Relaxed structures: Fm-3m Li2Se(111) on R-3c Al2O3(0001)

4 cells of Li2Se(111) on 3 of Al2O3(0001), with [1-10] along [10-10]; the film is strained by −2.3% and −2.3% in the plane and +1.0% along its normal. The learned potential PET-MAD placed the film on the substrate, for up to three pairs of terminations. DFT then relaxed up to 6 Å on each side of the interface, with the rest of the substrate held and the rest of the film rigid, and the same atoms of each slab alone.

The interface (48 Al, 48 Li, 72 O and 24 Se atoms), relaxed in r2SCAN+rVV10:
192
Lattice="0 8.2256 0 -7.1236 -4.1128 0 0 0 50.4" pbc="T T F"
Al -2.374 -1.37 7.073
Al -4.748 2.742 7.073
Al 0.001 2.742 7.073
O -6.32 -2.845 7.265
O -4.053 -1.332 7.265
O -6.249 0.062 7.265
O -1.5 0.062 7.265
O -3.945 1.268 7.265
O -6.427 2.781 7.265
O -1.678 2.781 7.265
O -3.874 4.175 7.265
O -1.571 5.381 7.265
Al -2.374 1.37 8.148
Al -4.749 5.483 8.148
Al 0 5.483 8.148
Al -4.749 0 8.411
Al 0 0 8.411
Al -2.374 4.112 8.411
O -5.489 -1.463 9.411
O -3.112 0.089 9.412
O -5.646 1.371 9.413
O -0.896 1.371 9.413
O -3.115 2.649 9.411
O -5.486 4.202 9.412
O -0.737 4.202 9.412
O -3.271 5.484 9.413
O -0.74 6.762 9.411
Al -4.749 2.741 10.287
Al 0 2.741 10.287
Al -2.374 6.854 10.287
Al -4.749 -2.742 10.743
Al -2.375 1.371 10.743
Al 0 5.484 10.743
O -6.396 -2.631 11.589
O -3.829 -1.371 11.589
O -6.396 -0.111 11.589
O -1.647 -0.111 11.589
O -4.022 1.482 11.589
O -6.203 2.742 11.589
O -1.454 2.742 11.589
O -4.022 4.001 11.589
O -1.647 5.595 11.589
Al -4.749 0 12.427
Al 0 0 12.427
Al -2.374 4.113 12.427
Al -2.374 -1.371 12.91
Al -4.749 2.742 12.91
Al 0 2.742 12.91
O -5.476 -1.259 13.748
O -3.295 0 13.748
O -5.476 1.26 13.748
O -0.727 1.259 13.748
O -3.102 2.853 13.748
O -5.669 4.113 13.748
O -0.92 4.113 13.748
O -3.102 5.372 13.748
O -0.727 6.966 13.748
Al -4.749 -2.742 14.586
Al -2.374 1.371 14.586
Al 0 5.484 14.586
Al -4.749 0 15.069
Al 0 0 15.069
Al -2.374 4.113 15.069
O -6.203 -2.742 15.907
O -4.022 -1.482 15.907
O -6.396 0.111 15.907
O -1.647 0.111 15.907
O -3.829 1.371 15.907
O -6.396 2.63 15.907
O -1.647 2.631 15.907
O -4.022 4.224 15.907
O -1.454 5.484 15.907
Al -2.374 -1.371 16.745
Al -4.749 2.742 16.745
Al 0 2.742 16.745
Al -4.749 -2.742 17.227
Al -2.374 1.371 17.227
Al 0 5.484 17.227
O -5.669 -1.371 18.065
O -3.102 -0.111 18.065
O -5.476 1.482 18.065
O -0.727 1.482 18.065
O -3.295 2.742 18.065
O -5.476 4.001 18.065
O -0.727 4.001 18.065
O -3.102 5.595 18.065
O -0.92 6.855 18.065
Al -4.749 0 18.884
Al -2.375 4.113 18.919
Al 0 8.225 18.898
Al -4.751 2.746 19.387
Al -0.002 2.738 19.387
Al -2.371 6.854 19.387
O -6.384 -2.855 20.246
O -4.016 -1.273 20.198
O -6.219 0.002 20.196
O -1.46 0.012 20.244
O -4.015 1.271 20.198
O -6.403 2.844 20.247
O -1.65 2.834 20.255
O -3.845 4.128 20.254
O -1.63 5.378 20.255
Al -7.119 1.344 21.149
Al -4.73 -2.722 21.155
Al -2.402 1.379 21.15
Al -4.751 0 21.461
Al 0 0 21.496
Al -2.376 4.112 21.571
O -5.417 -1.438 22.322
O -3.17 0.142 22.321
O -5.663 1.298 22.321
O -3.164 2.686 22.399
O -0.746 4.141 22.4
O -3.216 5.509 22.4
O -0.862 1.318 22.48
O -5.551 4.199 22.481
O -0.712 6.82 22.48
Al -7.021 -1.406 22.973
Al -2.397 -1.266 22.972
Al -4.829 2.67 22.973
Li -2.414 1.586 23.734
Li -0.16 5.344 23.726
Li -4.522 5.388 23.756
Li -0.001 0 24.181
Se -6.273 -1.915 25.286
Se -2.336 -0.365 25.286
Se -5.649 2.273 25.287
Se -2.389 4.109 25.334
Li -4.752 -0.001 25.961
Li -1.415 2.059 26.255
Li -4.645 4.302 26.265
Li -1.083 5.969 26.253
Li -6.041 -2.004 27.898
Li -2.377 -0.114 27.899
Li -5.849 2.111 27.901
Li -2.383 4.11 27.872
Se -4.755 -0.002 28.719
Se -1.239 2.017 28.799
Se -4.765 4.168 28.802
Se -1.139 6.145 28.799
Li -3.568 -2.058 29.666
Li -0.006 -0.002 29.666
Li -3.568 2.054 29.666
Li -0.006 4.111 29.666
Li -4.754 -0.002 31.374
Li -1.192 2.054 31.374
Li -4.754 4.111 31.374
Li -1.192 6.167 31.374
Se -3.567 -2.059 32.256
Se -0.005 -0.002 32.256
Se -3.567 2.054 32.256
Se -0.005 4.111 32.256
Li -5.942 -2.058 33.137
Li -2.381 -0.002 33.137
Li -5.942 2.054 33.137
Li -2.381 4.111 33.137
Li -3.567 -2.058 34.845
Li -0.005 -0.002 34.845
Li -3.567 2.054 34.845
Li -0.005 4.111 34.845
Se -5.941 -2.059 35.727
Se -2.379 -0.002 35.727
Se -5.941 2.054 35.727
Se -2.379 4.111 35.727
Li -4.755 -0.002 36.608
Li -1.193 2.054 36.608
Li -4.755 4.111 36.608
Li -1.193 6.167 36.608
Li -5.941 -2.058 38.315
Li -2.379 -0.002 38.315
Li -5.941 2.054 38.315
Li -2.379 4.111 38.315
Se -4.756 -0.004 39.177
Se -1.194 2.053 39.177
Se -4.756 4.109 39.177
Se -1.194 6.165 39.177
Li -3.569 2.051 40.068
Li -0.007 4.108 40.068
Li -3.569 6.164 40.068
Li -0.007 8.221 40.068
Li -4.75 -0.001 41.749
Li -1.188 2.055 41.749
Li -4.75 4.112 41.749
Li -1.188 6.168 41.749
Se -3.566 2.05 42.671
Se -0.004 4.107 42.671
Se -3.566 6.163 42.671
Se -0.004 8.22 42.671
Li -5.941 -2.061 43.391
Li -2.379 -0.005 43.391
Li -5.941 2.052 43.391
Li -2.379 4.108 43.391

The strained slab of Fm-3m Li2Se(111) alone (48 Li and 24 Se atoms), relaxed in r2SCAN+rVV10:
72
Lattice="0 8.2256 0 -7.1236 -4.1128 0 0 0 32" pbc="T T F"
Li -3.567 2.052 6.601
Li -0.006 4.109 6.604
Li -3.568 6.164 6.605
Li -0.008 8.219 6.604
Se -5.941 -2.063 7.323
Se -2.38 -0.006 7.323
Se -5.942 2.05 7.326
Se -2.38 4.106 7.324
Li -4.755 -0.005 8.239
Li -1.19 2.05 8.241
Li -4.755 4.107 8.241
Li -1.192 6.162 8.244
Li -5.944 -2.063 9.92
Li -2.383 -0.006 9.919
Li -5.942 2.051 9.92
Li -2.38 4.103 9.918
Se -4.755 -0.007 10.812
Se -1.194 2.05 10.813
Se -4.755 4.107 10.813
Se -1.193 6.162 10.812
Li -3.568 2.049 11.674
Li -0.006 4.105 11.674
Li -3.568 6.162 11.674
Li -0.006 8.218 11.674
Li -4.754 -0.007 13.382
Li -1.192 2.049 13.382
Li -4.754 4.105 13.382
Li -1.192 6.162 13.382
Se -3.567 2.049 14.264
Se -0.005 4.105 14.264
Se -3.567 6.162 14.264
Se -0.005 8.218 14.264
Li -5.942 -2.064 15.145
Li -2.381 -0.007 15.145
Li -5.942 2.049 15.145
Li -2.381 4.105 15.145
Li -3.567 2.049 16.852
Li -0.005 4.105 16.852
Li -3.567 6.162 16.852
Li -0.005 8.218 16.852
Se -5.941 -2.064 17.735
Se -2.379 -0.007 17.735
Se -5.941 2.049 17.735
Se -2.379 4.105 17.735
Li -4.755 -0.007 18.616
Li -1.193 2.049 18.616
Li -4.755 4.105 18.616
Li -1.193 6.162 18.616
Li -5.941 -2.064 20.323
Li -2.379 -0.007 20.323
Li -5.941 2.049 20.323
Li -2.379 4.105 20.323
Se -4.756 -0.009 21.185
Se -1.194 2.047 21.185
Se -4.756 4.104 21.185
Se -1.194 6.16 21.185
Li -3.569 2.046 22.076
Li -0.007 4.102 22.076
Li -3.569 6.159 22.076
Li -0.007 8.215 22.076
Li -4.75 -0.006 23.757
Li -1.188 2.05 23.757
Li -4.75 4.106 23.757
Li -1.188 6.163 23.757
Se -3.566 2.045 24.679
Se -0.004 4.101 24.679
Se -3.566 6.158 24.679
Se -0.004 8.214 24.679
Li -5.941 -2.067 25.399
Li -2.379 -0.01 25.399
Li -5.941 2.046 25.399
Li -2.379 4.103 25.399
